Relaxed crystal structures

LiPd3 (Pm-3m), relaxed in PBEsol:
{"group": "Pm-3m", "cell": {"a": 3.815}, "sites": [["Li", "1a", 0, 0, 0], ["Pd", "3c", 0, 0.5, 0.5]]}

LiPd2 (Fd-3m), relaxed in PBEsol:
{"group": "Fd-3m", "origin": 2, "cell": {"a": 7.294}, "sites": [["Li", "8a", 0.125, 0.125, 0.125], ["Pd", "16d", 0.5, 0.5, 0.5]]}

LiPd3 (Cmmm), relaxed in PBEsol:
{"group": "Cmmm", "cell": {"a": 7.646, "b": 5.38, "c": 2.715}, "sites": [["Li", "2a", 0, 0, 0], ["Pd", "2b", 0.5, 0, 0], ["Pd", "4f", 0.25, 0.25, 0.5]]}
